Relaxed surfaces of Y3MgO (Pm-3m)

Miller indices refer to the conventional cell with roughly a = 4.9 Å. A slab's termination, or an adsorbate's site, needn't be the most stable one. Unless it was free, the lattice is the bulk crystal's, which may come from another functional.

A (100) slab (2 Mg, 2 O and 6 Y atoms), relaxed in RPBE with the first 5 atoms held:
10
Lattice="4.8934 0 0 0 4.8934 0 0 0 22.6401" pbc="T T F"
Y 2.447 2.447 6.504
Mg 0 0 6.623
Y 2.447 0 8.847
Y 0 2.447 8.847
O 2.447 2.447 8.847
Y 2.447 2.447 11.292
Mg 0 0 11.353
Y 2.447 0 13.778
Y 0 2.447 13.778
O 2.447 2.447 13.763

A (100) slab with H added as an adsorbate (1 H, 4 Mg, 4 O and 12 Y atoms), relaxed in RPBE with the first 10 atoms held:
21
Lattice="4.8934 4.8934 0 -4.8934 4.8934 0 0 0 22.6401" pbc="T T F"
Y -2.447 2.447 6.504
Y 2.447 2.447 6.504
Mg 0 0 6.623
Mg 0 4.893 6.623
O -2.447 2.447 8.847
Y 0 2.447 8.847
O 2.447 2.447 8.847
Y -2.447 4.893 8.847
Y 2.447 4.893 8.847
Y 0 7.34 8.847
Mg -4.874 4.905 11.233
Mg -0.022 4.903 11.196
Y 2.448 7.302 11.35
Y -2.431 7.352 11.377
O 2.334 2.629 13.725
O 2.306 7.364 13.724
Y -1.887 4.692 13.859
Y 1.87 4.971 13.868
Y -0.085 7.963 13.924
Y 0.16 1.822 13.97
H 3.852 4.943 14.869

A (100) slab with H added as an adsorbate (1 H, 4 Mg, 4 O and 12 Y atoms), relaxed in RPBE with the first 10 atoms held:
21
Lattice="4.8934 4.8934 0 -4.8934 4.8934 0 0 0 22.6401" pbc="T T F"
Y -2.447 2.447 6.504
Y 2.447 2.447 6.504
Mg 0 0 6.623
Mg 0 4.893 6.623
O -2.447 2.447 8.847
Y 0 2.447 8.847
O 2.447 2.447 8.847
Y -2.447 4.893 8.847
Y 2.447 4.893 8.847
Y 0 7.34 8.847
Mg -0.001 0.001 11.337
Y -2.447 2.447 11.304
Y 2.447 2.446 11.304
Mg -0.001 4.894 11.367
O -2.447 2.447 13.809
Y -0.001 2.445 13.751
O 2.446 2.448 13.809
Y -2.45 4.894 13.752
Y 2.448 4.894 13.751
Y -0.001 7.343 13.752
H -0.004 0.004 14.594

A (100) slab with OH added as an adsorbate (1 H, 4 Mg, 5 O and 12 Y atoms), relaxed in RPBE with the first 10 atoms held:
22
Lattice="4.8934 4.8934 0 -4.8934 4.8934 0 0 0 22.6401" pbc="T T F"
Y -2.447 2.447 6.504
Y 2.447 2.447 6.504
Mg 0 0 6.623
Mg 0 4.893 6.623
O -2.447 2.447 8.847
Y 0 2.447 8.847
O 2.447 2.447 8.847
Y -2.447 4.893 8.847
Y 2.447 4.893 8.847
Y 0 7.34 8.847
Mg 0 4.907 11.232
Mg 0 9.769 11.188
Y -2.412 2.458 11.365
Y 2.412 2.458 11.365
O -2.464 7.149 13.697
O 2.464 7.149 13.697
Y 0 7.917 13.812
Y 0 1.839 13.934
Y -1.831 4.961 13.955
Y 1.831 4.961 13.955
O 0 3.788 15.161
H 0 3.801 16.135

A (100) slab with OH added as an adsorbate (1 H, 4 Mg, 5 O and 12 Y atoms), relaxed in RPBE with the first 10 atoms held:
22
Lattice="4.8934 4.8934 0 -4.8934 4.8934 0 0 0 22.6401" pbc="T T F"
Y -2.447 2.447 6.504
Y 2.447 2.447 6.504
Mg 0 0 6.623
Mg 0 4.893 6.623
O -2.447 2.447 8.847
Y 0 2.447 8.847
O 2.447 2.447 8.847
Y -2.447 4.893 8.847
Y 2.447 4.893 8.847
Y 0 7.34 8.847
Mg 0 0 11.324
Y -2.447 2.447 11.32
Y 2.447 2.447 11.32
Mg 0 4.893 11.385
O -2.447 2.447 13.824
Y 0 2.429 13.788
O 2.447 2.447 13.824
Y -2.464 4.893 13.788
Y 2.464 4.893 13.788
Y 0 7.358 13.788
O 0 0 14.837
H 0 0 15.819

A (100) slab (4 Mg, 4 O and 12 Y atoms), relaxed in RPBE with the first 10 atoms held:
20
Lattice="4.8934 4.8934 0 -4.8934 4.8934 0 0 0 22.6401" pbc="T T F"
Y -2.447 2.447 6.504
Y 2.447 2.447 6.504
Mg 0 0 6.623
Mg 0 4.893 6.623
O -2.447 2.447 8.847
Y 0 2.447 8.847
O 2.447 2.447 8.847
Y -2.447 4.893 8.847
Y 2.447 4.893 8.847
Y 0 7.34 8.847
Y -2.447 2.447 11.297
Y 2.447 2.447 11.297
Mg 0 0 11.357
Mg 0 4.894 11.356
O -2.447 2.447 13.759
O 2.447 2.447 13.759
Y 0 2.454 13.782
Y -2.454 4.893 13.782
Y 2.454 4.893 13.782
Y 0 7.333 13.781

A (100) slab with N added as an adsorbate (4 Mg, 1 N, 4 O and 12 Y atoms), relaxed in RPBE with the first 10 atoms held:
21
Lattice="4.8934 4.8934 0 -4.8934 4.8934 0 0 0 22.6401" pbc="T T F"
Y -2.447 2.447 6.504
Y 2.447 2.447 6.504
Mg 0 0 6.623
Mg 0 4.893 6.623
O -2.447 2.447 8.847
Y 0 2.447 8.847
O 2.447 2.447 8.847
Y -2.447 4.893 8.847
Y 2.447 4.893 8.847
Y 0 7.34 8.847
Mg 0 -0.001 11.34
Y -2.447 2.446 11.273
Y 2.447 2.446 11.273
Mg 0 4.892 11.313
O -2.447 7.338 13.683
O 2.447 7.338 13.683
Y 0 2.556 13.807
Y -2.334 4.891 13.806
Y 2.334 4.891 13.806
Y 0 7.225 13.805
N 0 4.891 14.099

A (111) slab (12 Mg, 12 O and 36 Y atoms), relaxed in r2SCAN:
60
Lattice="6.8374 0 0 0 11.8427 0 0 0 32.048" pbc="T T F"
O 0 11.827 8.193
Y 3.419 3.906 8.914
Y 1.709 0.998 8.974
Y 5.128 0.998 8.974
Y 1.669 6.907 8.978
Y 5.168 6.907 8.978
Y 0 9.843 8.982
Mg 0 3.981 9.117
Mg 3.419 9.826 9.14
O 3.419 2.004 10.461
O 0 7.873 10.503
Y 3.419 0.005 11.807
Y 1.708 2.963 11.81
Y 5.129 2.963 11.81
Y 0 5.926 11.846
Mg 3.419 5.92 11.781
Y 1.705 8.887 11.827
Y 5.132 8.887 11.827
Mg 0 0.002 11.866
O 0 3.944 13.233
O 3.419 9.872 13.24
Y 0 1.974 14.631
Mg 3.419 1.972 14.624
Y 1.713 4.93 14.626
Y 5.124 4.93 14.626
Mg 0 7.897 14.635
Y 3.419 7.888 14.618
Y 1.71 10.856 14.633
Y 5.127 10.856 14.633
O 0 -0.001 16.031
O 3.419 5.922 16.017
Y 1.706 0.991 17.422
Y 5.132 0.991 17.422
Mg 0 3.949 17.424
Y 3.419 3.947 17.417
Y 1.708 6.908 17.415
Y 5.129 6.908 17.415
Y 0 9.876 17.43
Mg 3.419 9.867 17.413
O 3.419 1.978 18.815
O 0 7.892 18.808
Y 1.711 2.958 20.238
Y 5.127 2.958 20.238
Y 0 5.917 20.241
Mg 3.419 5.919 20.183
Y 1.714 8.877 20.221
Y 5.124 8.877 20.221
Y 3.419 11.838 20.202
Mg 0 0.001 20.267
O 3.419 9.891 21.545
O 0 3.917 21.587
Mg 3.419 1.94 22.931
Mg 0 7.938 22.908
Y 0 2.015 23.134
Y 1.71 4.924 23.075
Y 5.128 4.924 23.075
Y 3.419 7.921 23.066
Y 1.75 10.857 23.07
Y 5.088 10.857 23.07
O 3.419 5.937 23.855

A (221) slab (7 Mg, 7 O and 21 Y atoms), relaxed in r2SCAN with the first 15 atoms held:
35
Lattice="6.8374 0 0 3.4187 10.256 0 0 0 25.7753" pbc="T T F"
Mg 3.419 7.977 10.873
Y 6.837 7.977 10.873
O 3.419 0 11.679
Y 1.709 5.128 11.679
Y 5.128 5.128 11.679
Y 3.419 2.279 12.485
Mg 6.837 2.279 12.485
O 3.419 4.558 13.291
Y 5.128 9.686 13.291
Y 8.547 9.686 13.291
Y 3.419 6.837 14.096
Mg 6.837 6.837 14.096
Y 1.709 3.988 14.902
Y 5.128 3.988 14.902
O 3.419 9.116 14.902
Y 3.419 9.42 7.623
Mg 6.837 9.093 7.799
Y 5.172 6.304 8.379
Y 8.503 6.304 8.379
O 6.837 1.074 8.723
Y 6.837 3.369 9.121
Mg 3.419 3.488 9.31
Y 1.733 0.607 10.118
Y 5.104 0.607 10.118
O 6.837 5.681 10.114
Y 6.837 1.167 15.498
Mg 3.419 1.144 15.662
O 6.837 3.328 16.441
Y 5.132 8.636 16.655
Y 8.543 8.636 16.655
Mg 3.419 5.487 17.296
Y 6.837 5.6 17.44
O 6.837 7.751 17.581
Y 1.633 2.604 18.029
Y 5.204 2.604 18.029

A (311) slab (7 Mg, 7 O and 21 Y atoms), relaxed in r2SCAN with the first 15 atoms held:
35
Lattice="6.8374 0 0 3.4187 11.3385 0 0 0 26.233" pbc="T T F"
O 6.837 6.185 11.294
Y 1.709 4.638 12.023
Y 5.128 4.638 12.023
Y 3.419 10.308 12.023
Mg 6.837 10.308 12.023
O 3.419 3.092 12.752
Y 1.709 1.546 13.481
Y 5.128 1.546 13.481
Mg 3.419 7.215 13.481
Y 6.837 7.215 13.481
O 0 0 14.21
Y 3.419 4.123 14.939
Mg 6.837 4.123 14.939
Y 5.128 9.792 14.939
Y 8.547 9.792 14.939
Y 3.419 8.288 7.759
Mg 6.837 8.313 7.863
Y 5.073 10.863 9
Y 8.602 10.863 9
Y 6.837 5.152 9.184
Mg 3.419 5.287 9.309
O 3.419 9.299 9.909
Y 3.419 2.148 10.544
Y 5.133 7.74 10.543
Y 8.542 7.74 10.543
Mg 6.837 2.062 10.601
O 6.837 8.193 15.615
Mg 3.419 1.143 16.343
Y 5.127 6.778 16.409
Y 8.548 6.778 16.409
Y 6.837 1.013 16.487
O 3.419 5.288 17.065
Y 1.714 3.754 17.846
Y 5.124 3.754 17.846
O 6.837 2.503 18.053

A (311) slab (7 Mg, 7 O and 21 Y atoms), relaxed in r2SCAN with the first 11 atoms held:
35
Lattice="6.8374 0 0 3.4187 11.3385 0 0 0 25.5041" pbc="T T F"
O 6.837 6.185 11.294
Y 1.709 4.638 12.023
Y 5.128 4.638 12.023
Y 3.419 10.308 12.023
Mg 6.837 10.308 12.023
O 3.419 3.092 12.752
Y 1.709 1.546 13.481
Y 5.128 1.546 13.481
Mg 3.419 7.215 13.481
Y 6.837 7.215 13.481
O 0 0 14.21
Y 3.419 8.254 7.71
Mg 6.837 8.234 7.865
O 3.419 0.776 8.822
Y 5.113 10.868 9.004
Y 8.562 10.868 9.004
Y 6.837 5.157 9.199
Mg 3.419 5.31 9.312
O 3.419 9.297 9.821
Y 3.419 2.146 10.458
Y 5.137 7.751 10.539
Y 8.538 7.751 10.539
Mg 6.837 2.068 10.644
Y 3.419 4.201 14.887
Mg 6.837 4.146 14.992
Y 5.139 9.79 14.954
Y 8.535 9.79 14.954
O 6.837 8.204 15.623
Mg 3.419 1.172 16.371
Y 5.129 6.808 16.435
Y 8.546 6.808 16.435
Y 6.837 0.987 16.468
O 3.419 5.292 17.008
Y 1.758 3.748 17.804
Y 5.079 3.748 17.804

A (311) slab (14 Mg, 14 O and 42 Y atoms), relaxed in r2SCAN:
70
Lattice="11.8427 0 0 -3.9476 13.0926 0 0 0 25.5041" pbc="T T F"
O 5.488 12.364 8.151
Y 7.794 0.598 8.35
Y 6.873 3.821 8.334
Y 5.859 7.16 8.331
Y 4.838 10.355 8.346
Y 0.998 3.871 8.439
Y -0.934 10.43 8.437
Mg 2.075 0.62 8.552
Mg 0.074 7.168 8.554
O 5.974 1.875 9.237
O 4.035 8.287 9.239
Y 6.923 12.794 9.733
Y 3.96 2.979 9.827
Mg 9.842 2.982 9.841
Y 2.966 6.255 9.825
Y 8.896 6.258 9.815
Mg 7.878 9.503 9.846
Y 1.994 9.496 9.868
Y 1 12.822 9.864
O 1.989 4.172 10.528
O 0.031 10.72 10.516
Y -1.961 11.908 11.247
Y 1 2.083 11.26
Y 6.954 2.093 11.325
Y 0.006 5.36 11.265
Mg 5.947 5.367 11.254
Y -0.98 8.631 11.252
Y 4.988 8.651 11.322
Mg 3.925 11.892 11.32
O 9.826 6.541 12.016
O 7.88 13.081 11.981
Y 9.876 1.181 12.725
Mg 3.948 1.196 12.75
Y 2.961 4.463 12.752
Y 8.882 4.463 12.752
Mg 1.974 7.731 12.754
Y 7.888 7.746 12.779
Y 0.987 11.01 12.752
Y 6.908 11.01 12.752
O 7.938 2.385 13.488
O 5.936 8.938 13.523
Y 0.933 0.276 14.182
Y 5.915 3.567 14.239
Y -1.033 6.834 14.18
Y 4.921 6.844 14.244
Mg -1.951 10.127 14.184
Y 6.902 0.295 14.252
Mg -0.025 3.559 14.251
Y 3.934 10.111 14.257
O 3.932 4.755 14.976
O 1.943 11.3 14.988
Y 0.974 9.197 15.64
Y -0.02 12.523 15.637
Y 2.955 2.672 15.679
Y 8.868 2.668 15.689
Y 1.962 5.948 15.677
Mg 7.922 5.944 15.664
Mg 5.939 12.516 15.658
Y 6.893 9.226 15.771
O 1.886 0.64 16.265
O -0.053 7.052 16.267
Mg 5.848 1.759 16.95
Mg 3.846 8.307 16.952
Y 4.924 5.056 17.065
Y 2.908 11.59 17.067
Y 0.062 1.767 17.173
Y -0.952 5.106 17.17
Y -1.873 8.328 17.154
Y -2.864 11.664 17.158
O 8.328 9.655 17.353

A (211) slab (6 Mg, 6 O and 18 Y atoms), relaxed in r2SCAN with the first 10 atoms held:
30
Lattice="6.8374 0 0 0 8.374 0 0 0 26.1558" pbc="T T F"
O 0 1.396 11.598
Mg 0 5.583 11.598
Y 3.419 5.583 11.598
Y 1.709 0 12.584
Y 5.128 0 12.584
Y 0 2.791 13.571
Mg 3.419 2.791 13.571
O 3.419 6.978 13.571
Y 1.709 5.583 14.558
Y 5.128 5.583 14.558
Y 3.419 2.73 7.747
Mg 0 2.926 7.851
O 0 6.804 8.154
Y 1.726 5.609 8.529
Y 5.112 5.609 8.529
Y 0 0.061 9.537
O 3.419 4.172 9.593
Mg 3.419 0.001 9.716
Y 1.707 2.817 10.621
Y 5.131 2.817 10.621
Y 3.419 0.021 15.495
O 0 4.201 15.546
Mg 0 0.003 15.594
Y 1.723 2.83 16.526
Y 5.114 2.83 16.526
O 3.419 1.4 17.39
Mg 3.419 5.703 17.486
Y 0 5.552 17.619
Y 1.762 0.088 18.47
Y 5.075 0.088 18.47

A (211) slab (12 Mg, 12 O and 36 Y atoms), relaxed in r2SCAN:
60
Lattice="6.8374 0 0 0 16.748 0 0 0 27.1427" pbc="T T F"
Y 1.662 16.696 7.7
Y 5.175 16.696 7.7
Y 3.419 2.817 8.493
Mg 0 2.684 8.662
Y 3.419 11.164 8.723
Mg 0 11.31 8.808
O 0 15.428 8.772
O 0 6.776 9.141
Y 1.715 5.581 9.536
Y 5.122 5.581 9.536
Y 1.698 13.951 9.609
Y 5.14 13.951 9.609
Y 0 8.424 10.511
Mg 3.419 0.01 10.572
O 3.419 4.138 10.597
O 3.419 12.575 10.571
Mg 3.419 8.381 10.671
Y 0 16.739 10.69
Y 1.71 2.8 11.567
Y 5.128 2.8 11.567
Y 1.709 11.182 11.599
Y 5.128 11.182 11.599
Y 3.419 5.589 12.536
O 0 1.42 12.609
Mg 0 5.564 12.6
O 0 9.766 12.599
Mg 0 13.957 12.589
Y 3.419 13.986 12.558
Y 1.695 8.354 13.542
Y 5.143 8.354 13.542
Y 1.724 0.02 13.601
Y 5.113 0.02 13.601
Mg 3.419 2.81 14.542
O 3.419 6.954 14.533
O 3.419 15.357 14.544
Y 0 2.785 14.606
Y 0 11.136 14.584
Mg 3.419 11.166 14.553
Y 1.71 13.94 15.544
Y 5.128 13.94 15.544
Y 1.709 5.574 15.575
Y 5.128 5.574 15.575
O 0 4.236 16.546
Y 3.419 8.384 16.453
Mg 0 16.741 16.472
Mg 0 8.364 16.57
O 0 12.547 16.572
Y 3.419 16.698 16.632
Y 1.721 11.171 17.533
Y 5.116 11.171 17.533
Y 1.703 2.793 17.607
Y 5.134 2.793 17.607
O 3.419 1.598 18.002
Mg 3.419 13.812 18.335
O 3.419 9.694 18.37
Y 0 13.958 18.419
Mg 3.419 5.69 18.481
Y 0 5.557 18.65
Y 1.757 8.426 19.442
Y 5.081 8.426 19.442
